Relaxed structures: P-3m1 CaI2(0001) on C2/m Ga4GeO8(20-1)

4 cells of CaI2(0001) on 3 of Ga4GeO8(20-1), with [2-1-10] along [132]; the film is strained by +0.9% and −0.4% in the plane and −0.6% along its normal. The learned potential PET-MAD placed the film on the substrate, for up to three pairs of terminations. DFT then relaxed up to 6 Å on each side of the interface, with the rest of the substrate held and the rest of the film rigid, and the same atoms of each slab alone.

The interface (12 Ca, 36 Ga, 9 Ge, 24 I and 72 O atoms), relaxed in r2SCAN+rVV10:
153
Lattice="-4.5107 -7.7177 0 4.5107 -7.7177 0 0 0 50.4" pbc="T T F"
O -0.001 -14.334 6.52
O -1.504 -6.616 6.52
O 1.503 -6.616 6.52
Ga -3.007 -6.803 7.398
Ga 0 -6.804 7.398
Ga 3.007 -6.804 7.398
O -3.01 -8.342 8.549
O -0.003 -8.342 8.549
O 3.004 -8.342 8.549
O -3.008 -5.354 8.752
O 0 -5.354 8.752
O 3.007 -5.354 8.752
O -1.505 -10.583 8.873
O 1.502 -10.583 8.873
O -0.002 -2.865 8.873
Ga -0.002 -11.781 8.974
Ga -1.506 -4.063 8.974
Ga 1.501 -4.063 8.974
Ge -1.506 -8.848 9.61
Ge 1.501 -8.848 9.61
Ge -0.003 -1.131 9.61
O -0.002 -14.899 10.435
O -1.505 -7.181 10.435
O 1.502 -7.181 10.435
Ga -3.009 -6.054 10.697
Ga -0.002 -6.055 10.697
Ga 3.005 -6.055 10.697
O 0 -12.323 10.841
O -3.009 -9.399 10.774
O -0.002 -9.399 10.774
O 3.005 -9.399 10.774
O -1.503 -4.606 10.841
O 1.504 -4.606 10.841
Ga 0 -10.81 11.95
Ga -1.504 -3.092 11.95
Ga 1.504 -3.092 11.95
O -3.007 -6.182 12.638
O 0 -6.182 12.638
O 3.007 -6.182 12.638
O -1.504 -10.862 12.971
O 1.504 -10.862 12.971
O 0 -3.144 12.971
Ga 0 -13.988 13.664
Ga -1.504 -6.27 13.664
Ga 1.504 -6.27 13.664
O -1.504 -7.814 14.674
O 1.504 -7.814 14.674
O 0 -0.096 14.674
O 0 -12.497 14.802
O -1.504 -4.779 14.802
O 1.504 -4.779 14.802
Ga -1.504 -11.126 14.896
Ga 1.504 -11.126 14.896
Ga 0 -3.408 14.896
O -3.007 -9.976 15.215
O 0 -9.976 15.215
O 3.007 -9.976 15.215
Ge -3.007 -8.254 15.838
Ge 0 -8.254 15.838
Ge 3.007 -8.254 15.838
O -3.007 -6.532 16.462
O 0 -6.532 16.462
O 3.007 -6.532 16.462
Ga 0 -13.1 16.78
Ga -1.504 -5.382 16.78
Ga 1.504 -5.382 16.78
O -1.504 -11.728 16.875
O 1.504 -11.728 16.875
O 0 -4.011 16.875
O -1.504 -8.694 17.003
O 1.504 -8.694 17.003
O 0 -0.976 17.003
Ga -1.504 -10.237 18.013
Ga 1.504 -10.237 18.013
Ga 0 -2.52 18.013
O 0 -13.363 18.706
O -1.504 -5.646 18.706
O 1.504 -5.646 18.706
O 0 -10.326 19.038
O -1.504 -2.608 19.038
O 1.504 -2.608 19.038
Ga -3.008 -5.712 19.719
Ga 0.001 -5.712 19.719
Ga 3.007 -5.692 19.748
O 1.5 -11.925 20.84
O -3.009 -7.152 20.846
O 0.001 -7.153 20.844
O 0.003 -4.207 20.839
O -1.503 -11.927 20.886
O 3.007 -7.156 20.876
Ga -0.009 -10.503 20.978
Ga -1.504 -2.764 20.967
Ga 1.512 -2.785 20.978
O -1.504 -9.357 21.246
O 1.502 -9.361 21.237
O 0.001 -1.644 21.237
Ge -0.006 -15.396 22.022
Ge -1.504 -7.668 21.997
Ge 1.509 -7.678 22.021
O 0.004 -13.663 22.739
Ga 1.5 -12.475 22.719
O -1.504 -5.946 22.72
O 1.499 -5.945 22.739
Ga 0.002 -4.757 22.718
Ga -1.504 -12.471 22.882
O 0.004 -11.149 22.927
O -1.505 -3.459 22.899
O 1.499 -3.432 22.926
O -3.026 -8.155 23.073
O 0.018 -8.154 23.071
O 3.007 -8.212 23.134
Ga 3.006 -9.778 24.228
Ga -2.993 -9.664 24.181
Ga -0.015 -9.662 24.179
O 1.469 -10.058 25.095
O -1.504 -9.512 25.117
O 0.033 -2.354 25.093
I -1.513 -12.473 25.898
I -1.522 -4.794 26.324
I -3.769 -7.609 26.769
I 0.732 -7.601 26.771
Ca 0.805 -10.578 27.398
Ca 0.669 -2.869 27.4
Ca 2.993 -6.74 28.609
Ca -1.52 -6.78 28.709
I -1.518 -9.716 29.469
I 2.992 -9.624 29.562
I 0.715 -12.861 29.947
I 0.758 -5.144 29.948
I -1.519 -11.822 33.273
I -3.774 -7.963 33.273
I 0.737 -7.963 33.273
I -1.519 -4.104 33.273
Ca 0.737 -10.543 35.045
Ca -1.519 -6.684 35.045
Ca 2.992 -6.684 35.045
Ca 0.737 -2.825 35.045
I 0.737 -13.122 36.816
I -1.519 -9.263 36.816
I 2.992 -9.263 36.816
I 0.737 -5.404 36.816
I -1.522 -11.845 40.263
I -3.777 -7.986 40.263
I 0.734 -7.986 40.263
I -1.522 -4.127 40.263
Ca 0.733 -10.569 42.036
Ca -1.523 -6.711 42.036
Ca 2.988 -6.711 42.036
Ca 0.733 -2.852 42.036
I 0.734 -13.149 43.802
I -1.522 -9.29 43.802
I 2.989 -9.29 43.802
I 0.734 -5.431 43.802

The strained slab of P-3m1 CaI2(0001) alone (12 Ca and 24 I atoms), relaxed in r2SCAN+rVV10:
36
Lattice="-4.5107 -7.7177 0 4.5107 -7.7177 0 0 0 30.72" pbc="T T F"
I -1.54 -11.733 6.602
I -3.8 -7.867 6.602
I 0.711 -7.877 6.608
I -1.548 -4.014 6.602
Ca 0.711 -10.458 8.377
Ca -1.544 -6.596 8.372
Ca 2.967 -6.593 8.368
Ca 0.713 -2.736 8.365
I 0.711 -13.037 10.145
I -1.547 -9.183 10.143
I 2.972 -9.173 10.141
I 0.712 -5.319 10.144
I -1.54 -11.778 13.589
I -3.795 -7.919 13.589
I 0.716 -7.919 13.589
I -1.54 -4.06 13.589
Ca 0.716 -10.499 15.361
Ca -1.54 -6.64 15.361
Ca 2.971 -6.64 15.361
Ca 0.716 -2.781 15.361
I 0.716 -13.078 17.132
I -1.54 -9.219 17.132
I 2.971 -9.219 17.132
I 0.716 -5.36 17.132
I -1.543 -11.801 20.579
I -3.798 -7.942 20.579
I 0.713 -7.942 20.579
I -1.543 -4.083 20.579
Ca 0.712 -10.525 22.352
Ca -1.544 -6.666 22.352
Ca 2.967 -6.666 22.352
Ca 0.712 -2.808 22.352
I 0.713 -13.104 24.118
I -1.543 -9.246 24.118
I 2.968 -9.246 24.118
I 0.713 -5.387 24.118
